Relaxed structures: amorphous Zr85Hf15 oxynitride with 33% N

A learned potential made each cell by melting and quenching, and DFT then relaxed it at 0 K.

A cell of the glass, with its volume free (Hf5N20O42Zr31), relaxed in r2SCAN+rVV10:
98
Lattice="10.7801 0 0 0 10.7801 0 0 0 10.7801" pbc="T T T"
Zr 6.795 1.229 0.199
N 9.498 5.67 0.226
O 10.685 8.126 0.244
Zr 10.261 10.1 0.249
Zr 8.063 4.129 0.373
Zr 0.614 4.431 0.624
O 3.682 8.467 0.738
O 9.803 3.141 0.907
N 6.514 5.428 1.045
Zr 4.675 4.394 1.107
O 8.555 0.286 1.229
Zr 2.186 1.677 1.206
N 7.796 7.778 1.218
N 5.72 10.457 1.164
O 2.665 5.206 1.424
N 0.449 0.534 1.655
O 7.476 2.533 1.832
Zr 9.762 7.105 1.863
Zr 7.266 9.527 2.14
O 3.599 2.865 2.279
Hf 9.706 1.828 2.373
O 0.902 2.973 2.432
O 3.055 0.303 2.569
Zr 4.023 9.269 2.561
O 0.271 5.635 2.678
O 8.414 4.916 2.797
O 10.217 9.035 2.754
Zr 6.843 6.427 2.931
O 5.332 4.737 3.115
N 5.762 8.236 3.251
N 2.273 8.581 3.344
Zr 1.129 10.297 3.391
Zr 2.119 4.293 3.458
Zr 6.998 3.431 3.615
N 8.729 7.13 3.999
Zr 4.135 1.676 4.091
O 3.044 6.067 4.108
O 8.864 2.729 4.173
N 7.738 10.026 4.161
O 10.152 0.642 4.333
N 6.215 1.81 4.436
Zr 9.699 5.175 4.46
O 4.418 10.292 4.528
O 1.95 0.986 4.698
Zr 9.486 8.861 4.748
N 3.488 3.545 4.86
O 6.541 5.607 4.944
N 0.607 3.944 5.059
Hf 1.981 7.517 5.091
Zr 6.012 9.216 5.078
Hf 4.483 5.187 5.211
Zr 8.055 0.944 5.385
O 0.273 6.495 5.528
O 0.828 9.263 5.466
Hf 0.471 1.981 5.749
O 3.976 1.35 6.123
O 3.593 8.406 6.079
O 8.617 4.765 6.21
Zr 2.905 10.415 6.235
N 8.924 9.674 6.614
O 6.539 10.677 6.575
O 2.765 6.096 6.723
O 6.273 7.954 6.674
O 9.451 1.832 6.785
Zr 1.096 4.898 6.894
Hf 7.278 6.073 6.995
O 1.221 0.509 7.143
N 5.262 5.553 7.229
N 6.63 2.811 7.421
O 1.373 2.962 7.396
Zr 5.285 1.235 7.607
Zr 4.319 7.372 7.726
Zr 10.61 9.9 7.826
Zr 8.468 3.295 8.016
O 10.298 4.993 8.149
O 0.38 8.088 8.141
Zr 7.492 9.344 8.125
N 3.72 10.5 8.094
N 8.183 7.346 8.535
O 4.016 2.587 8.569
Zr 5.381 4.135 8.721
Zr 2.175 1.601 8.881
N 7.365 4.905 9.082
O 3.082 8.062 9.112
O 5.736 8.286 9.242
O 6.187 0.165 9.266
Zr 10.136 6.712 9.265
O 8.998 9.994 9.328
O 0.651 0.072 9.589
O 8.221 2.374 9.836
O 1.251 5.857 9.972
Zr 4.344 9.815 9.979
N 4.52 5.672 10.061
Zr 6.87 6.805 10.254
N 1.604 2.888 10.405
O 3.198 0.629 10.556
Zr 2.899 6.752 10.668
O 5.644 2.975 10.752

A cell of the glass, with its volume free (Hf6N22O43Zr32), relaxed in r2SCAN+rVV10:
103
Lattice="10.9487 0 0 0 10.9487 0 0 0 10.9487" pbc="T T T"
Zr 6.335 2.648 0.123
Zr 0.642 1.867 0.287
N 4.588 3.926 0.328
O 0.672 7.547 0.359
N 9.87 5.67 0.791
Zr 6.286 8.111 0.849
Zr 1.127 9.527 0.77
Zr 8.199 10.531 0.751
O 8.106 3.47 0.926
Zr 4.046 5.717 1.107
O 4.793 1.178 1.152
Zr 0.957 5.746 1.244
O 9.871 9.249 1.289
O 7.901 7.119 1.444
O 1.729 0.515 1.456
N 6.505 9.929 1.585
O 1.925 3.298 1.708
O 10.344 2.377 1.84
Hf 4.027 2.743 2.112
O 5.04 7.292 2.282
O 2.489 6.365 2.437
O 2.306 8.992 2.373
N 6.279 2.634 2.484
O 8.347 0.45 2.678
Zr 8.401 2.52 2.793
Zr 5.946 0.477 2.903
O 4.534 4.574 2.939
Zr 8.981 6.204 2.868
O 10.893 5.039 3.096
Hf 2.512 10.902 3.25
Hf 0.619 3.121 3.339
O 4.36 9.967 3.428
O 10.549 7.442 3.54
Zr 3.619 7.907 3.532
O 0.35 10.372 3.531
Zr 9.594 9.341 3.572
O 8.068 4.591 3.756
N 4.016 1.529 3.922
O 8.053 7.807 4
O 1.509 1.574 4.238
Zr 6.028 4.08 4.267
O 9.884 2.574 4.362
O 6.561 10.227 4.631
O 1.773 4.097 4.789
Zr 0.73 5.998 4.835
N 7.233 2.158 4.967
O 5.739 6.195 4.961
O 2.645 6.777 5.145
N 2.365 10.217 5.23
Zr 0.491 0.247 5.52
Zr 6.595 8.003 5.514
N 9.535 10.213 5.459
Hf 3.005 2.489 5.571
N 4.408 8.371 5.602
Zr 4.557 10.516 5.603
Zr 8.841 3.652 5.809
O 4.497 3.951 5.767
O 10.252 5.071 5.85
Zr 7.749 0.347 5.998
O 0.485 7.636 6.178
O 7.062 4.39 6.419
Hf 2.33 8.532 6.452
Zr 4.321 6.138 6.573
N 4.373 1.417 6.823
O 1.363 1.703 6.795
O 8.213 7.906 6.84
N 6.23 10.039 7.044
O 9.564 2.288 7.141
Zr 9.994 8.771 7.268
Zr 5.798 3.078 7.358
O 0.814 9.983 7.367
O 7.003 1.443 7.712
N 5.812 7.184 7.717
O 3.549 10.003 7.85
N 2.034 4.415 7.953
N 2.852 7.18 7.953
Zr 0.445 3.085 8.163
O 4.715 4.705 8.209
N 8.813 10.29 8.166
Zr 5.271 0.334 8.526
Zr 7.194 8.841 8.458
O 10.476 4.903 8.777
Zr 8.693 1.284 8.91
Zr 1.243 6.073 8.867
Zr 1.83 10.93 8.896
O 10.47 7.726 8.974
Zr 6.259 5.739 9.205
O 4.963 2.222 9.282
N 7.182 3.795 9.322
Zr 3.935 8.301 9.304
Zr 3.305 3.668 9.518
N 1.942 2.062 9.55
O 8.106 6.405 9.698
O 5.564 9.537 9.669
N 10.131 2.544 9.864
Zr 9.002 4.38 10.224
N 2.502 9.477 10.199
O 0.245 10.94 10.316
N 7.38 0.923 10.425
N 5.029 6.87 10.546
O 7.921 8.849 10.477
N 2.271 5.358 10.596
Hf 9.527 7.516 10.825

A cell of the glass, with its volume free (Hf5N20O42Zr31), relaxed in r2SCAN+rVV10:
98
Lattice="10.9181 0 0 0 10.9181 0 0 0 10.9181" pbc="T T T"
Zr 9.835 2.557 0.011
N 0 6.492 0.074
N 10.77 9.151 0.273
O 5.739 2.442 0.357
O 4.922 6.137 0.516
N 3.022 10.239 0.518
Zr 4.353 4.093 0.695
Zr 4.197 0.922 0.938
O 8.243 1.43 0.908
Zr 0.999 4.902 0.973
Zr 1.11 10.541 1.247
Zr 6.706 6.352 1.47
N 10.24 3.775 1.638
Zr 7.543 10.042 1.656
Zr 10.426 7.696 1.826
O 2.828 4.437 2.046
N 5.996 0.431 2.114
Zr 6.928 2.464 2.115
N 6.059 4.418 2.108
O 6.655 8.246 2.118
O 1.031 8.833 2.513
O 3.514 1.543 2.746
O 8.672 6.417 2.684
N 0.594 6.026 2.761
N 9.092 9.318 2.914
N 0.669 0.697 3.039
Zr 9.972 4.686 3.466
O 3.583 9.92 3.592
O 8.274 3.344 3.753
Hf 2.295 5.216 3.906
O 3.516 6.885 3.902
O 6.018 2.337 3.963
Zr 7.812 7.954 3.961
Zr 5.006 0.333 4.078
Zr 2.354 8.522 4.051
Zr 5.683 4.487 4.244
Zr 1.915 1.773 4.307
Zr 10.404 10.548 4.3
O 6.295 6.496 4.44
N 0.793 3.654 4.553
N 6.269 9.344 4.664
N 3.827 4.241 4.924
O 0.66 9.149 5.124
N 8.864 0.637 5.518
O 3.7 1.165 5.488
Zr 7.633 2.388 5.453
O 9.723 5.626 5.54
O 1.404 6.066 5.578
Zr 5.079 7.833 5.649
O 8.793 8.49 5.695
N 0.825 0.766 5.825
O 6.188 0.767 5.933
N 3.092 8.542 6.096
N 6.279 3.96 6.226
Zr 7.463 10.054 6.272
Zr 0.277 4.432 6.481
O 9.056 3.201 6.753
Zr 4.276 4.307 6.951
Hf 9.566 7.097 7.015
Zr 1.475 9.993 6.953
Zr 10.176 1.411 7.089
Hf 2.303 6.942 7.091
O 6.388 8.294 7.117
O 4.337 6.414 7.156
Zr 4.74 1.056 7.41
O 0.612 8.037 7.414
O 2.299 4.842 7.678
O 0.656 2.809 7.758
O 3.418 10.541 7.76
O 10.429 10.495 7.802
O 3.594 2.588 7.888
N 8.018 6.168 8.101
Zr 7.143 4.199 8.161
O 10.725 5.759 8.156
O 7.165 10.367 8.242
O 6.475 2.074 8.257
N 5.323 4.654 8.948
N 9.432 8.233 8.945
O 2.629 7.511 9.147
Zr 7.27 8.297 9.074
O 1.517 9.772 9.135
O 9.002 1.338 9.202
Zr 2.127 3.372 9.179
Zr 4.334 6.348 9.505
Hf 0.55 7.954 9.586
O 5.186 8.228 9.647
Hf 3.566 9.607 9.584
O 4.967 0.273 9.732
Zr 9.303 5.758 9.766
Zr 9.748 10.319 9.763
Zr 6.977 0.96 9.855
O 8.463 3.914 9.894
O 0.409 3.756 10.177
O 2.807 5.021 10.362
N 7.786 9.927 10.573
O 3.139 2.494 10.82
O 7.749 6.76 10.771
O 0.076 0.887 10.872

A cell of the glass, with its volume free (Hf6N22O43Zr32), relaxed in r2SCAN+rVV10:
103
Lattice="11.0337 0 0 0 11.0337 0 0 0 11.0337" pbc="T T T"
N 1.524 4.51 0.1
Zr 8.264 0.467 0.308
Zr 10.045 8.391 0.429
Zr 10.808 3.296 0.475
N 2.823 8.359 0.568
N 6.315 1.007 0.797
Zr 7.708 5.422 0.786
O 3.516 5.784 0.998
Hf 4.784 7.344 1.106
O 8.473 9.677 1.113
N 1.451 2.217 1.226
O 0.284 9.838 1.261
N 9.627 1.642 1.409
Zr 2.923 3.717 1.508
Zr 4.678 10.774 1.579
N 8.843 7.094 1.677
N 0.543 7.207 1.685
Hf 5.986 2.922 1.853
Zr 0.63 0.682 2.099
Zr 1.934 8.818 2.344
O 4.231 1.779 2.403
O 10.39 4.23 2.547
N 7.601 4.264 2.538
O 4.228 8.835 2.498
N 2.601 10.809 2.685
N 6.213 7.055 2.766
Zr 7.801 8.501 2.752
O 6.377 10.081 2.778
Zr 10.295 6.356 2.958
N 4.831 4.291 3.07
Zr 8.828 2.629 3.185
O 6.925 1.899 3.409
O 2.129 4.234 3.417
Hf 6.415 5.274 3.922
O 2.688 7.755 4.041
O 9.004 0.301 4.105
N 0.716 1.536 4.065
Zr 3.174 1.078 4.165
O 9.196 8.028 4.166
Zr 4.921 8.105 4.235
O 0.54 9.598 4.267
Zr 6.923 0.16 4.401
Zr 0.35 3.586 4.402
Zr 3.548 4.602 4.774
O 0.026 5.793 4.796
N 4.87 0.258 5.073
N 9.39 3.231 5.059
O 4.94 6.232 5.08
O 6.762 8.947 5.081
Zr 10.67 0.147 5.201
O 3.756 2.732 5.51
O 7.89 6.093 5.478
Zr 2.049 8.962 5.518
O 6.415 3.785 5.698
O 2.018 0.016 5.983
O 4.107 8.679 6.08
O 1.146 3.764 6.193
Zr 8.514 8.06 6.151
O 2.776 5.784 6.306
Hf 8.238 4.389 6.378
N 7.11 0.643 6.509
Zr 5.485 2.041 6.52
O 9.861 9.648 6.641
Zr 0.735 5.897 6.694
Zr 5.59 10.012 6.925
N 1.382 7.903 7.02
O 10.293 1.097 7.123
O 10.044 4.613 7.357
O 9.866 7.143 7.45
Zr 3.918 6.896 7.639
Hf 0.027 2.842 7.796
N 7.42 9.161 7.754
Zr 2.563 0.552 7.868
Zr 8.567 10.941 7.938
N 4.602 0.563 8.012
O 5.894 6.594 8.169
O 5.807 2.877 8.363
O 7.859 4.847 8.407
Zr 0.06 8.822 8.403
O 4.783 8.808 8.419
N 1.886 2.295 8.46
O 4.03 4.935 8.518
O 0.986 5.098 8.642
O 1.786 10.029 8.892
Zr 9.713 5.783 9.147
Zr 5.991 4.711 9.258
O 2.967 7.247 9.334
Hf 2.563 3.921 9.414
O 7.484 0.795 9.454
Zr 6.608 8.05 9.466
O 10.305 2.804 9.61
O 9.708 10.024 9.556
N 0.056 7.442 9.898
Zr 5.439 1.552 9.96
O 8.428 7.216 9.993
Zr 3.549 9.308 9.99
O 3.92 0.211 10.741
O 3.986 3.06 10.716
O 6.075 6.346 10.803
N 6.604 3.745 11.026
O 9.497 4.931 10.996
Zr 1.729 6.61 10.984
N 5.476 8.975 10.993

A cell of the glass, with its volume free (Hf6N20O42Zr30), relaxed in r2SCAN+rVV10:
98
Lattice="10.7983 0 0 0 10.7983 0 0 0 10.7983" pbc="T T T"
O 8.299 6.832 0.07
O 4.996 10.394 0.294
O 10.549 8.713 0.375
Zr 2.117 4.772 0.524
N 1.954 0.387 0.834
N 7.885 4.095 0.84
Zr 6.582 5.877 1.069
Hf 4.402 8.674 1.104
Zr 3.884 1.401 1.331
Zr 0.625 2.01 1.258
O 2.646 2.905 1.331
Zr 6.902 10.738 1.289
O 5.855 1.87 1.446
O 0.131 5.96 1.376
Hf 1.37 9.36 1.412
Zr 9.447 7.631 2.013
O 2.778 5.621 2.28
O 5.223 7.173 2.315
O 5.612 4.61 2.417
N 8.232 9.281 2.487
Zr 7.047 3.107 2.647
O 2.923 8.731 2.556
N 7.735 6.612 2.713
O 7.758 1.033 2.808
O 0.599 3.585 2.791
N 5.578 9.864 2.79
O 10.52 1.228 2.936
O 0.178 9.142 3.075
O 3.522 0.825 3.254
Zr 0.982 5.484 3.356
Zr 6.643 8.258 3.57
Zr 9.438 10.537 3.674
Zr 4.315 6.003 3.778
N 10.179 6.765 3.89
N 8.642 3.619 4.135
Zr 3.525 9.894 4.194
Zr 8.423 5.609 4.44
Zr 6.422 0.481 4.588
N 6.155 2.462 4.582
Zr 10.677 2.739 4.574
O 2.215 6.749 4.598
O 3.363 4.415 4.799
O 4.661 7.92 4.856
N 6.008 5.424 5.093
N 8.645 0.877 5.22
O 0.62 4.591 5.236
Zr 0.542 8.002 5.196
O 7.316 9.229 5.242
O 1.047 1.385 5.406
O 2.025 9.535 5.592
O 4.825 10.385 5.649
O 10.109 9.596 5.736
Zr 4.806 3.445 5.803
Zr 7.978 2.661 6.038
Zr 2.374 5.572 6.425
N 8.511 5.766 6.484
O 9.901 3.027 6.68
Zr 0.789 0.067 6.84
O 6.835 0.934 6.763
Zr 8.258 10.133 6.839
N 0.611 6.85 6.863
Zr 6.581 5.54 7.042
Hf 4.648 8.568 6.953
O 4.23 2.001 7.149
O 6.603 3.483 7.408
N 4.112 4.73 7.429
Zr 10.22 5.105 7.408
N 3.138 7.297 7.662
O 1.433 4.273 7.79
O 9.683 0.479 7.948
N 5.864 7.23 7.941
O 6.447 9.678 8.055
O 3.911 10.033 8.244
Zr 5.437 0.701 8.338
N 1.526 1.446 8.335
O 8.852 8.705 8.329
Zr 3.014 3.031 8.481
N 0.889 9.573 8.691
Zr 1.292 7.538 8.776
Zr 10.473 2.301 9.012
N 9.03 3.936 9.008
Zr 4.254 6.074 9.09
O 10.513 6.192 9.218
Zr 7.198 8.116 9.356
O 6.753 1.493 9.626
Zr 2.487 10.705 9.553
O 3.876 1.531 9.749
Hf 7.212 3.429 9.736
O 6.16 5.132 9.699
Hf 9.814 10.018 9.741
O 3.611 4.229 10.04
O 2.432 6.4 10.119
O 7.828 9.721 10.529
N 10.101 1.064 10.61
N 0.48 3.613 10.622
O 5.484 7.464 10.637
Hf 9.685 5.066 10.691
O 2.707 8.82 10.726

A cell of the glass, with its volume free (Hf5N20O40Zr30), relaxed in r2SCAN+rVV10:
95
Lattice="10.6285 0 0 0 10.6285 0 0 0 10.6285" pbc="T T T"
Zr 4.371 7.966 0.086
Zr 10.083 8.362 0.118
Zr 8.313 1.172 0.155
N 9.101 3.042 0.209
N 6.432 1.925 0.266
Zr 2.146 2.569 0.387
Zr 7.027 4.019 0.367
O 6.085 5.98 0.599
O 6.192 8.885 0.557
O 8.739 9.948 0.895
Zr 5.113 0.205 1.032
Zr 2.12 5.776 1.102
O 0.81 9.375 1.079
O 3.381 4.026 1.247
O 0.743 4.162 1.163
N 3.688 9.349 1.522
N 3.509 1.412 1.581
O 0.84 1.587 1.655
O 3.893 6.842 1.897
O 9.117 7.496 1.895
Zr 7.517 8.792 2.136
Hf 10.027 2.94 2.175
Zr 2 10.482 2.191
N 6.156 3.712 2.314
O 8.374 1.836 2.563
Hf 5.481 5.667 2.569
O 1.176 6.661 2.573
O 8.904 4.601 2.797
Zr 4.246 2.91 2.86
O 5.969 10.231 2.898
N 6.326 7.38 3.174
Zr 10.01 6.245 3.285
Zr 4.31 8.458 3.405
O 3.881 4.876 3.709
Zr 7.468 3.12 3.886
O 3.165 10.092 3.98
N 0.633 0.016 4.074
O 8.077 9.289 4.078
O 10.414 3.014 4.175
O 5.614 1.989 4.423
O 3.009 2.432 4.409
O 6.632 5.056 4.568
O 0.758 5.529 4.847
Zr 1.175 1.861 4.965
O 9.122 6.754 5.044
N 3.054 7.537 4.964
Zr 6.34 10.584 4.976
Zr 7.05 7.254 5.124
Zr 9.544 10.255 5.097
N 5.5 8.734 5.244
O 8.038 1.11 5.296
Zr 2.74 5.444 5.311
Zr 1.917 9.41 5.466
O 8.357 3.743 5.809
O 0.004 8.865 6.063
Zr 4.183 1.976 6.222
O 1.478 3.671 6.349
Zr 10.101 4.821 6.329
O 5.56 6.38 6.365
O 10.329 1.174 6.496
O 4.324 4.134 6.454
N 2.346 0.851 6.573
O 7.851 9.127 6.625
Hf 6.542 4.609 6.662
Hf 4.363 7.882 6.689
N 5.257 0.231 6.933
O 6.506 2.586 7.032
Zr 8.58 2.031 7.179
N 7.955 6.059 7.341
O 2.679 8.912 7.302
O 2.979 6.174 7.362
Zr 9.342 7.811 7.473
O 0.149 6.21 7.66
Zr 1.232 2.389 7.962
N 9.931 3.423 8.019
N 3.757 2.343 8.36
Zr 6.742 9.637 8.44
Zr 3.763 4.495 8.535
Zr 3.189 10.59 8.526
O 5.415 7.877 8.638
N 7.833 0.811 8.743
Hf 1.737 7.24 8.78
O 0.186 8.608 8.801
Zr 5.755 1.898 8.867
N 5.878 4.334 9.013
Zr 7.035 6.506 9.215
N 8.21 8.217 9.2
N 1.752 3.901 9.353
O 1.705 1.055 9.533
N 5.003 10.589 9.561
O 2.831 8.763 9.668
Zr 10.287 4.595 9.829
O 3.308 6.224 9.948
O 8.436 5.449 10.212
N 0.617 6.522 10.409
